Relaxed structures: Fm-3m CaF2(110) on I-42d AgGaS2(110)

4 cells of CaF2(110) on 2 of AgGaS2(110), with [1-12] along [1-11]; the film is strained by +4.2% and −3.6% in the plane and −0.5% along its normal. The learned potential PET-MAD placed the film on the substrate, for up to three pairs of terminations. DFT then relaxed up to 6 Å on each side of the interface, with the rest of the substrate held and the rest of the film rigid, and the same atoms of each slab alone.

The interface (22 Ag, 40 Ca, 80 F, 22 Ga and 44 S atoms), relaxed in r2SCAN+rVV10:
208
Lattice="6.56 0 0 -3.0938 12.75 0 0 0 53.76" pbc="T T F"
S 2.85 5.71 6.535
S 1.303 12.085 6.535
S 0.042 2.32 7.189
S -1.504 8.695 7.189
Ag 2.267 3.533 7.508
Ag 0.72 9.908 7.508
Ga 6.098 0.163 7.563
Ga 4.551 6.538 7.563
Ag 1.957 6.259 8.841
Ag 0.41 12.634 8.841
S -0.564 5.521 8.953
S -2.111 11.896 8.953
Ga 5.769 3.246 9.079
Ga 4.222 9.621 9.079
S 3.637 2.438 9.299
S 2.09 8.813 9.299
S 0.32 2.533 10.963
S -1.227 8.908 10.963
Ag 6.537 0.018 11.14
Ga 2.497 3.181 11.124
Ag 4.991 6.393 11.14
Ga 0.95 9.556 11.124
S 2.626 5.462 11.236
S 1.079 11.837 11.236
S 3.425 2.27 12.991
S 1.878 8.645 12.991
Ga 3.28 0 13.145
Ag -0.773 3.188 13.145
Ga 1.733 6.375 13.145
Ag -2.32 9.562 13.145
S -0.439 5.699 13.298
S -1.986 12.074 13.298
S 2.841 5.699 15.019
S 1.294 12.074 15.019
Ga 0 0 15.172
Ag 2.507 3.188 15.172
Ga -1.547 6.375 15.172
Ag 0.96 9.562 15.172
S 0.145 2.27 15.326
S -1.402 8.645 15.326
S -0.629 5.457 17.046
S -2.175 11.832 17.046
Ag 3.28 0 17.2
Ga -0.773 3.188 17.2
Ag 1.733 6.375 17.2
Ga -2.32 9.562 17.2
S 3.615 2.511 17.354
S 2.068 8.886 17.354
S 0.335 2.511 19.074
S -1.212 8.886 19.074
Ag 0 0 19.227
Ga 2.507 3.188 19.227
Ag -1.547 6.375 19.227
Ga 0.96 9.562 19.227
S 2.651 5.457 19.381
S 1.105 11.832 19.381
S 3.425 2.27 21.101
S 1.878 8.645 21.101
Ga 3.28 0 21.255
Ag -0.773 3.188 21.255
Ga 1.733 6.375 21.255
Ag -2.32 9.562 21.255
S -0.439 5.699 21.409
S -1.986 12.074 21.409
S 1.304 12.054 23.111
Ag 2.44 3.251 23.207
S 2.804 5.75 23.18
Ga 4.996 6.381 23.265
Ag 0.903 9.554 23.257
Ga -3.082 12.725 23.291
S 0.125 2.251 23.473
S -1.455 8.647 23.477
S -0.607 5.451 25.131
S -2.156 11.797 25.16
Ag 0.272 12.722 25.305
S 3.578 2.536 25.382
Ga 5.767 3.179 25.35
S 1.974 8.788 25.433
Ga 4.131 9.527 25.361
Ag 1.782 6.224 25.562
Ag 4.407 6.399 26.82
Ag 6.059 0.215 26.882
Ga 2.489 3.31 27.195
Ga 0.76 9.638 27.152
S 0.27 2.588 27.294
S -1.381 8.826 27.277
S 0.904 11.819 27.544
S 2.429 5.419 27.9
F 3.293 2.353 28.571
F 1.496 8.927 28.718
Ca 2.929 0.704 30.024
Ca 0.285 4.213 29.955
Ca 4.687 7.234 30.005
F 5.152 0.185 30.14
F 4.729 4.915 30.076
F 0.237 6.522 30.076
Ca 2.061 10.66 30.081
F -0.144 11.206 30.233
F 1.118 2.136 30.371
F 3.857 9.28 30.411
F 3.803 1.829 31.823
F 1.511 4.837 31.801
F 3.453 6.577 31.807
Ca 6.214 1.023 31.879
F -0.674 3.362 31.932
Ca 3.703 4.127 31.914
Ca 1.259 7.273 31.929
F 1.179 9.561 31.877
Ca -1.253 10.398 31.921
F 1.785 0.067 31.955
F -0.919 8.053 31.957
F 3.176 11.359 31.978
F 5.044 0.174 33.778
Ca 2.838 0.922 33.779
F 0.617 1.762 33.835
F 2.654 3.323 33.812
Ca 0.427 4.099 33.799
F 4.708 4.959 33.785
F 0.247 6.441 33.792
Ca 4.532 7.301 33.81
F 2.314 8.072 33.826
Ca 2.122 10.491 33.795
F -0.088 11.244 33.788
F -2.224 9.643 33.851
F 1.773 0.115 35.703
Ca 6.099 0.921 35.703
F 3.867 1.729 35.703
F -0.64 3.302 35.703
Ca 3.686 4.109 35.703
F 1.454 4.916 35.703
F 3.506 6.49 35.703
Ca 1.272 7.296 35.703
F -0.96 8.104 35.703
F 1.093 9.677 35.703
Ca -1.141 10.484 35.703
F 3.187 11.291 35.703
F 5.053 0.115 37.612
Ca 2.819 0.921 37.612
F 0.587 1.729 37.612
F 2.64 3.302 37.612
Ca 0.406 4.109 37.612
F 4.734 4.916 37.612
F 0.226 6.49 37.612
Ca 4.552 7.296 37.612
F 2.321 8.104 37.612
F -2.187 9.677 37.612
Ca 2.139 10.484 37.612
F -0.093 11.291 37.612
F 1.773 0.115 39.521
Ca 6.099 0.921 39.521
F 3.867 1.729 39.521
F -0.64 3.302 39.521
Ca 3.686 4.109 39.521
F 1.454 4.916 39.521
F 3.506 6.49 39.521
Ca 1.272 7.296 39.521
F -0.96 8.104 39.521
F 1.093 9.677 39.521
Ca -1.141 10.484 39.521
F 3.187 11.291 39.521
F 5.053 0.115 41.43
Ca 2.819 0.921 41.43
F 0.587 1.729 41.43
F 2.64 3.302 41.43
Ca 0.406 4.109 41.43
F 4.734 4.916 41.43
F 0.226 6.49 41.43
Ca 4.552 7.296 41.43
F 2.321 8.104 41.43
F -2.187 9.677 41.43
Ca 2.139 10.484 41.43
F -0.093 11.291 41.43
Ca 6.099 0.92 43.32
Ca 3.686 4.108 43.32
Ca 1.272 7.295 43.32
Ca -1.141 10.483 43.32
F 1.777 0.114 43.35
F 3.868 1.728 43.351
F -0.636 3.302 43.35
F 1.454 4.915 43.351
F 3.51 6.489 43.35
F -0.959 8.103 43.351
F 1.097 9.677 43.35
F 3.188 11.29 43.351
F 5.048 0.107 45.228
F 0.594 1.729 45.227
F 2.635 3.295 45.228
F 4.74 4.916 45.227
F 0.221 6.482 45.228
F 2.327 8.104 45.227
F -2.192 9.67 45.228
F -0.086 11.291 45.227
Ca 2.82 0.917 45.314
Ca 0.406 4.104 45.314
Ca 4.553 7.292 45.314
Ca 2.139 10.48 45.314
Ca 6.101 0.914 47.004
Ca 3.688 4.102 47.004
Ca 1.274 7.289 47.004
Ca -1.139 10.477 47.004
F 1.738 0.078 47.16
F 3.907 1.755 47.165
F -0.675 3.266 47.16
F 1.494 4.943 47.165
F 3.471 6.453 47.16
F -0.92 8.13 47.165
F 1.058 9.641 47.16
F 3.227 11.318 47.165

The strained slab of Fm-3m CaF2(110) alone (40 Ca and 80 F atoms), relaxed in r2SCAN+rVV10:
120
Lattice="6.56 0 0 -3.0938 12.75 0 0 0 30.24" pbc="T T F"
F 5.019 0.088 6.549
F 0.622 1.762 6.548
F 2.605 3.275 6.549
F 4.768 4.948 6.549
F 0.192 6.463 6.549
F 2.356 8.137 6.549
F -2.223 9.65 6.55
F -0.059 11.324 6.549
Ca 2.821 0.925 6.689
Ca 0.407 4.112 6.689
Ca 4.554 7.299 6.689
Ca 2.14 10.487 6.689
Ca 6.1 0.925 8.387
Ca 3.687 4.112 8.387
Ca 1.273 7.3 8.387
Ca -1.14 10.488 8.387
F 1.768 0.115 8.472
F 3.872 1.736 8.472
F -0.645 3.302 8.472
F 1.459 4.923 8.472
F 3.502 6.49 8.472
F -0.955 8.111 8.472
F 1.088 9.678 8.472
F 3.192 11.298 8.472
F 5.054 0.119 10.347
F 0.586 1.733 10.347
F 2.64 3.306 10.347
F 4.732 4.921 10.347
F 0.227 6.494 10.347
F 2.319 8.108 10.347
F -2.187 9.681 10.347
F -0.095 11.296 10.347
Ca 2.82 0.926 10.376
Ca 0.406 4.114 10.376
Ca 4.553 7.301 10.376
Ca 2.139 10.489 10.376
F 1.772 0.12 12.258
Ca 6.099 0.927 12.258
F 3.867 1.735 12.258
F -0.641 3.308 12.258
Ca 3.685 4.114 12.258
F 1.453 4.922 12.258
F 3.506 6.495 12.258
Ca 1.272 7.302 12.258
F -0.96 8.11 12.258
F 1.092 9.683 12.258
Ca -1.142 10.489 12.258
F 3.186 11.297 12.258
F 5.053 0.12 14.167
Ca 2.818 0.927 14.167
F 0.587 1.735 14.167
F 2.639 3.308 14.167
Ca 0.405 4.114 14.167
F 4.733 4.922 14.167
F 0.226 6.495 14.167
Ca 4.552 7.302 14.167
F 2.32 8.11 14.167
F -2.188 9.683 14.167
Ca 2.138 10.489 14.167
F -0.094 11.297 14.167
F 1.772 0.12 16.076
Ca 6.099 0.927 16.076
F 3.867 1.735 16.076
F -0.641 3.308 16.076
Ca 3.685 4.114 16.076
F 1.453 4.922 16.076
F 3.506 6.495 16.076
Ca 1.272 7.302 16.076
F -0.96 8.11 16.076
F 1.092 9.683 16.076
Ca -1.142 10.489 16.076
F 3.186 11.297 16.076
F 5.053 0.12 17.985
Ca 2.818 0.927 17.985
F 0.587 1.735 17.985
F 2.639 3.308 17.985
Ca 0.405 4.114 17.985
F 4.733 4.922 17.985
F 0.226 6.495 17.985
Ca 4.552 7.302 17.985
F 2.32 8.11 17.985
F -2.188 9.683 17.985
Ca 2.138 10.489 17.985
F -0.094 11.297 17.985
F 1.776 0.12 19.905
Ca 6.098 0.926 19.874
F 3.867 1.733 19.905
F -0.637 3.307 19.905
Ca 3.685 4.114 19.874
F 1.454 4.921 19.905
F 3.509 6.495 19.905
Ca 1.271 7.301 19.874
F -0.96 8.108 19.905
F 1.096 9.682 19.905
Ca -1.142 10.489 19.874
F 3.187 11.296 19.905
F 5.048 0.113 21.782
F 0.593 1.734 21.781
F 2.634 3.301 21.782
F 4.74 4.922 21.781
F 0.221 6.488 21.782
F 2.326 8.109 21.781
F -2.193 9.676 21.782
F -0.087 11.297 21.781
Ca 2.819 0.923 21.869
Ca 0.405 4.11 21.869
Ca 4.552 7.298 21.869
Ca 2.138 10.485 21.869
Ca 6.1 0.92 23.558
Ca 3.687 4.108 23.558
Ca 1.274 7.295 23.558
Ca -1.14 10.482 23.558
F 1.737 0.084 23.714
F 3.906 1.761 23.719
F -0.676 3.271 23.714
F 1.493 4.948 23.719
F 3.471 6.459 23.714
F -0.92 8.136 23.719
F 1.057 9.646 23.714
F 3.226 11.323 23.719
